Relaxed crystal structures

Tl2Al2Sb2O7 (P-3m1), relaxed in HSE06:
{"group": "P-3m1", "cell": {"a": 5.686, "c": 8.579}, "sites": [["Tl", "2d", "1/3", "2/3", 0.4045], ["Al", "2c", 0, 0, 0.1993], ["Sb", "2d", "1/3", "2/3", 0.8488], ["O", "1a", 0, 0, 0], ["O", "6i", 0.1676, 0.8324, 0.7259]]}

K2Al2Sb2O7 (P-3m1), relaxed in HSE06:
{"group": "P-3m1", "cell": {"a": 5.658, "c": 8.171}, "sites": [["K", "2d", "1/3", "2/3", 0.4098], ["Al", "2c", 0, 0, 0.2097], ["Sb", "2d", "1/3", "2/3", 0.844], ["O", "1a", 0, 0, 0], ["O", "6i", 0.1684, 0.8316, 0.7125]]}

Cs2Al2As2O7 (P-3m1), relaxed in HSE06:
{"group": "P-3m1", "cell": {"a": 5.517, "c": 9.448}, "sites": [["Cs", "2d", "1/3", "2/3", 0.3928], ["Al", "2c", 0, 0, 0.1788], ["As", "2d", "1/3", "2/3", 0.8418], ["O", "1a", 0, 0, 0], ["O", "6i", 0.1722, 0.8278, 0.7473]]}

Na2Al2O(BO3)2 (P-3m1), relaxed in HSE06:
{"group": "P-3m1", "cell": {"a": 5.113, "c": 8.234}, "sites": [["Na", "2d", "1/3", "2/3", 0.3503], ["Al", "2c", 0, 0, 0.2047], ["B", "2d", "1/3", "2/3", 0.7165], ["O", "1a", 0, 0, 0], ["O", "6i", 0.1799, 0.8201, 0.7073]]}

Na2Al2Sb2O7 (P-3m1), relaxed in HSE06:
{"group": "P-3m1", "cell": {"a": 5.595, "c": 7.664}, "sites": [["Na", "2d", "1/3", "2/3", 0.4364], ["Al", "2c", 0, 0, 0.2243], ["Sb", "2d", "1/3", "2/3", 0.8409], ["O", "1a", 0, 0, 0], ["O", "6i", 0.1702, 0.8298, 0.695]]}

In2Al2Sb2O7 (P-3m1), relaxed in HSE06:
{"group": "P-3m1", "cell": {"a": 5.677, "c": 8.562}, "sites": [["In", "2d", "1/3", "2/3", 0.4057], ["Al", "2c", 0, 0, 0.1997], ["Sb", "2d", "1/3", "2/3", 0.8488], ["O", "1a", 0, 0, 0], ["O", "6i", 0.1677, 0.8323, 0.7252]]}

Pb4Al2O7 (P-3m1), relaxed in HSE06:
{"group": "P-3m1", "cell": {"a": 5.728, "c": 7.306}, "sites": [["Pb", "2d", "1/3", "2/3", 0.4357], ["Al", "2c", 0, 0, 0.2386], ["Pb", "2d", "1/3", "2/3", 0.886], ["O", "1a", 0, 0, 0], ["O", "6i", 0.1693, 0.8307, 0.6832]]}
